Relaxed point defects in Mn4Si7 (P-4c2)

Each is one defect in a periodic cell, named by the atoms that it adds and removes. Nearby atoms may have rearranged, and its site needn't be the most stable one. Unless it was free, the lattice is the bulk crystal's, which may come from another functional.

One interstitial He atom (HeMn32Si56), relaxed in r2SCAN with the lattice free:
89
Lattice="-5.4794 -5.4793 0 -5.4795 5.4794 0.0001 -16.4382 0 -17.2356" pbc="T T T"
Mn -21.909 0.009 -17.159
Mn -16.427 0.014 -17.159
Si -23.803 1.717 -16.96
Si -20.011 3.785 -16.961
Si -20.022 -1.472 -16.727
Si -18.314 1.495 -16.727
He -24.646 0.011 -16.052
Mn -21.908 2.751 -16.076
Mn -21.907 -2.729 -16.028
Si -17.683 -0.843 -15.376
Si -20.652 0.865 -15.376
Si -22.942 -0.833 -15.143
Si -15.394 0.855 -15.142
Mn -19.165 -2.73 -14.945
Mn -19.171 2.753 -14.945
Si -15.53 -1.597 -14.157
Si -22.806 1.619 -14.158
Si -20.988 -1.686 -14.041
Si -17.348 1.708 -14.041
Mn -19.168 0.011 -13.797
Mn -13.689 0.011 -13.706
Si -18.16 -1.858 -12.921
Si -20.175 1.88 -12.921
Si -14.618 1.891 -12.85
Mn -21.909 0.005 -12.768
Mn -16.427 0.018 -12.769
Si -18.238 3.611 -12.85
Mn -16.428 -2.728 -11.707
Si -20.066 -0.898 -11.74
Si -14.613 -0.896 -11.718
Si -18.27 0.92 -11.74
Si -12.764 0.918 -11.718
Mn -16.428 2.751 -11.749
Mn -13.689 -2.734 -10.715
Mn -13.688 2.756 -10.715
Si -15.554 -4.497 -10.578
Si -17.302 -0.96 -10.578
Si -11.821 -0.977 -10.566
Si -15.556 0.999 -10.566
Mn -19.168 0.011 -9.679
Mn -13.689 0.011 -9.669
Si -15.356 -1.876 -9.387
Si -17.52 1.89 -9.37
Si -12.02 1.898 -9.387
Si -15.337 3.612 -9.37
Mn -16.429 0.013 -8.553
Mn -10.948 0.009 -8.553
Si -14.533 -3.974 -8.119
Si -12.847 -1.482 -8.117
Si -14.529 1.505 -8.117
Si -12.844 3.997 -8.119
Mn -10.949 -2.728 -7.434
Mn -10.949 2.751 -7.434
Si -12.195 -4.627 -6.751
Si -9.702 -0.83 -6.752
Si -12.195 0.856 -6.75
Si -15.182 -0.833 -6.75
Mn -13.687 -2.728 -6.315
Mn -13.69 2.751 -6.315
Si -10.088 -3.82 -5.498
Si -11.809 -1.636 -5.499
Si -10.096 1.679 -5.482
Si -11.801 3.823 -5.482
Mn -13.688 0.011 -5.19
Mn -8.209 0.011 -5.199
Si -9.197 -1.856 -4.302
Si -12.717 1.877 -4.29
Si -7.221 1.878 -4.302
Si -9.18 3.625 -4.29
Mn -10.954 0.012 -4.153
Mn -5.464 0.011 -4.153
Si -7.302 -0.913 -3.151
Si -9.116 0.935 -3.151
Mn -10.949 2.751 -3.161
Si -9.118 -4.57 -3.128
Mn -10.949 -2.728 -3.119
Si -12.78 -0.886 -3.128
Mn -8.216 -2.727 -2.099
Mn -8.203 2.749 -2.1
Si -10.089 -0.919 -2.018
Si -6.33 0.942 -2.018
Si -6.34 -4.46 -1.947
Si -4.599 -0.996 -1.947
Mn -8.209 0.011 -1.162
Mn -2.73 0.011 -1.072
Si -4.426 1.832 -0.827
Si -6.513 3.67 -0.827
Si -4.337 -3.627 -0.71
Si -6.6 -1.83 -0.711
